Relaxed structures from a DFT study of HN(CH3)2 adsorbed on Hf/N-terminated HfN(100)

They can include metastable forms and reference structures, such as a clean host or a free molecule. Learned potentials proposed many of the starting structures, and made any amorphous part.

A slab (C2H7Hf40N41), relaxed in rev-vdW-DF2 with the first 40 atoms held:
90
Lattice="10.1277 0 0 0 10.1277 0 0 0 25" pbc="T T F"
N 0.01 0 6
Hf 5.074 0 6
N 3.048 1.013 6
Hf 8.112 1.013 6
Hf 1.023 2.026 6
N 6.087 2.026 6
Hf 4.061 3.038 6
N 9.125 3.038 6
N 2.035 4.051 6
Hf 7.099 4.051 6
Hf 0.01 5.064 6
N 5.074 5.064 6
Hf 3.048 6.077 6
N 8.112 6.077 6
N 1.023 7.089 6
Hf 6.087 7.089 6
N 4.061 8.102 6
Hf 9.125 8.102 6
Hf 2.035 9.115 6
N 7.099 9.115 6
Hf 0.01 0 8.265
N 5.074 0 8.265
Hf 3.048 1.013 8.265
N 8.112 1.013 8.265
N 1.023 2.026 8.265
Hf 6.087 2.026 8.265
N 4.061 3.038 8.265
Hf 9.125 3.038 8.265
Hf 2.035 4.051 8.265
N 7.099 4.051 8.265
N 0.01 5.064 8.265
Hf 5.074 5.064 8.265
N 3.048 6.077 8.265
Hf 8.112 6.077 8.265
Hf 1.023 7.089 8.265
N 6.087 7.089 8.265
Hf 4.061 8.102 8.265
N 9.125 8.102 8.265
N 2.035 9.115 8.265
Hf 7.099 9.115 8.265
Hf 5.072 0 10.529
Hf 8.114 1.015 10.527
Hf 1.025 2.024 10.527
N 6.087 2.025 10.546
Hf 4.067 3.054 10.538
Hf 7.085 4.059 10.538
Hf 0.011 5.064 10.527
N 5.074 5.064 10.542
Hf 3.062 6.068 10.538
Hf 6.08 7.074 10.538
N 4.06 8.102 10.549
Hf 9.124 8.105 10.527
Hf 2.033 9.112 10.527
N 0.01 0 10.555
N 3.051 1.017 10.56
N 9.121 3.042 10.556
N 2.035 4.05 10.559
N 8.113 6.078 10.555
N 1.027 7.086 10.562
N 7.097 9.111 10.555
Hf 0.01 0.001 12.715
Hf 3.046 1.012 12.718
Hf 6.089 2.02 12.702
Hf 9.125 3.035 12.713
Hf 2.019 4.046 12.721
Hf 8.122 6.078 12.713
Hf 1.021 7.09 12.721
Hf 4.06 8.109 12.705
Hf 7.101 9.117 12.711
N 1.02 2.023 12.845
N 4.059 3.034 12.849
N 0.007 5.064 12.845
Hf 5.078 5.066 12.793
N 6.089 7.097 12.846
N 9.125 8.102 12.849
N 2.034 9.116 12.847
N 5.074 -0.001 12.851
N 8.112 1.013 12.85
N 7.104 4.047 12.85
N 3.045 6.08 12.851
N 4.878 5.001 15.211
H 3.874 4.774 15.271
H 5.314 2.95 15.439
H 4.394 7.038 15.499
H 6.699 4.054 15.706
H 6.113 6.63 15.748
C 5.622 3.913 15.874
C 5.083 6.284 15.911
H 5.423 3.886 16.961
H 4.895 6.189 16.995

A slab (C2H7Hf40N41), relaxed in rev-vdW-DF2 with the first 40 atoms held:
90
Lattice="10.1277 0 0 0 10.1277 0 0 0 25" pbc="T T F"
N 0.01 0 6
Hf 5.074 0 6
N 3.048 1.013 6
Hf 8.112 1.013 6
Hf 1.023 2.026 6
N 6.087 2.026 6
Hf 4.061 3.038 6
N 9.125 3.038 6
N 2.035 4.051 6
Hf 7.099 4.051 6
Hf 0.01 5.064 6
N 5.074 5.064 6
Hf 3.048 6.077 6
N 8.112 6.077 6
N 1.023 7.089 6
Hf 6.087 7.089 6
N 4.061 8.102 6
Hf 9.125 8.102 6
Hf 2.035 9.115 6
N 7.099 9.115 6
Hf 0.01 0 8.265
N 5.074 0 8.265
Hf 3.048 1.013 8.265
N 8.112 1.013 8.265
N 1.023 2.026 8.265
Hf 6.087 2.026 8.265
N 4.061 3.038 8.265
Hf 9.125 3.038 8.265
Hf 2.035 4.051 8.265
N 7.099 4.051 8.265
N 0.01 5.064 8.265
Hf 5.074 5.064 8.265
N 3.048 6.077 8.265
Hf 8.112 6.077 8.265
Hf 1.023 7.089 8.265
N 6.087 7.089 8.265
Hf 4.061 8.102 8.265
N 9.125 8.102 8.265
N 2.035 9.115 8.265
Hf 7.099 9.115 8.265
Hf 5.072 0 10.529
Hf 8.114 1.015 10.527
Hf 1.025 2.024 10.527
N 6.087 2.025 10.546
Hf 4.067 3.053 10.538
Hf 7.085 4.059 10.537
Hf 0.011 5.064 10.527
N 5.074 5.064 10.542
Hf 3.062 6.068 10.538
Hf 6.08 7.074 10.538
N 4.06 8.102 10.549
Hf 9.124 8.105 10.527
Hf 2.034 9.112 10.528
N 0.01 0 10.555
N 3.051 1.017 10.56
N 9.121 3.042 10.556
N 2.035 4.05 10.559
N 8.113 6.078 10.556
N 1.027 7.086 10.562
N 7.097 9.111 10.555
Hf 0.01 0.001 12.715
Hf 3.046 1.012 12.719
Hf 6.089 2.02 12.703
Hf 9.126 3.035 12.713
Hf 2.019 4.046 12.721
Hf 8.122 6.078 12.713
Hf 1.021 7.09 12.72
Hf 4.061 8.109 12.704
Hf 7.101 9.117 12.711
N 8.113 1.013 12.85
N 1.02 2.023 12.845
N 7.104 4.047 12.848
N 0.007 5.064 12.845
Hf 5.078 5.065 12.793
N 3.045 6.079 12.849
N 6.089 7.097 12.848
N 9.125 8.102 12.849
N 2.034 9.116 12.848
N 5.074 10.127 12.85
N 4.059 3.033 12.851
N 4.877 4.997 15.211
H 3.901 4.668 15.27
H 5.518 3.002 15.472
H 4.181 6.973 15.472
H 6.782 4.24 15.726
H 5.937 6.751 15.723
C 5.723 3.998 15.894
C 4.948 6.303 15.893
H 5.521 3.968 16.979
H 4.771 6.206 16.979

A slab (C2H7Hf40N41), relaxed in rev-vdW-DF2 with the first 40 atoms held:
90
Lattice="10.1277 0 0 0 10.1277 0 0 0 25" pbc="T T F"
N 0.01 0 6
Hf 5.074 0 6
N 3.048 1.013 6
Hf 8.112 1.013 6
Hf 1.023 2.026 6
N 6.087 2.026 6
Hf 4.061 3.038 6
N 9.125 3.038 6
N 2.035 4.051 6
Hf 7.099 4.051 6
Hf 0.01 5.064 6
N 5.074 5.064 6
Hf 3.048 6.077 6
N 8.112 6.077 6
N 1.023 7.089 6
Hf 6.087 7.089 6
N 4.061 8.102 6
Hf 9.125 8.102 6
Hf 2.035 9.115 6
N 7.099 9.115 6
Hf 0.01 0 8.265
N 5.074 0 8.265
Hf 3.048 1.013 8.265
N 8.112 1.013 8.265
N 1.023 2.026 8.265
Hf 6.087 2.026 8.265
N 4.061 3.038 8.265
Hf 9.125 3.038 8.265
Hf 2.035 4.051 8.265
N 7.099 4.051 8.265
N 0.01 5.064 8.265
Hf 5.074 5.064 8.265
N 3.048 6.077 8.265
Hf 8.112 6.077 8.265
Hf 1.023 7.089 8.265
N 6.087 7.089 8.265
Hf 4.061 8.102 8.265
N 9.125 8.102 8.265
N 2.035 9.115 8.265
Hf 7.099 9.115 8.265
N 0.009 0 10.548
Hf 5.073 0.002 10.527
Hf 8.11 1.01 10.528
Hf 1.021 2.026 10.529
Hf 4.062 3.04 10.527
Hf 7.102 4.049 10.527
N 2.036 4.05 10.547
Hf 0.016 5.079 10.538
Hf 3.034 6.085 10.537
N 1.023 7.089 10.542
Hf 6.088 7.089 10.527
Hf 9.139 8.093 10.538
Hf 2.029 9.1 10.538
N 3.046 1.009 10.555
N 6.087 2.025 10.554
N 9.128 3.043 10.56
N 5.07 5.067 10.556
N 8.112 6.076 10.559
N 4.062 8.103 10.556
N 7.104 9.111 10.561
Hf 0.011 0.007 12.703
Hf 3.05 1.015 12.711
Hf 6.087 2.026 12.715
Hf 9.123 3.037 12.719
Hf 2.037 4.045 12.704
Hf 5.074 5.06 12.713
Hf 8.096 6.071 12.721
Hf 4.071 8.103 12.713
Hf 7.098 9.116 12.72
N 5.075 0 12.849
N 8.111 1.013 12.848
N 1.023 2.024 12.85
N 4.061 3.038 12.849
N 7.097 4.049 12.845
N 3.054 6.072 12.847
Hf 1.027 7.091 12.792
N 6.084 7.089 12.845
N 9.122 8.104 12.848
N 2.038 9.122 12.85
N 0.008 5.059 12.851
N 0.827 7.025 15.21
H 9.999 6.642 15.27
H 0.021 8.961 15.449
H 1.58 5.072 15.49
H 2.77 6.379 15.736
H 1.788 8.838 15.71
C 1.725 6.082 15.904
C 0.823 8.34 15.879
H 1.522 6.051 16.989
H 0.647 8.244 16.965
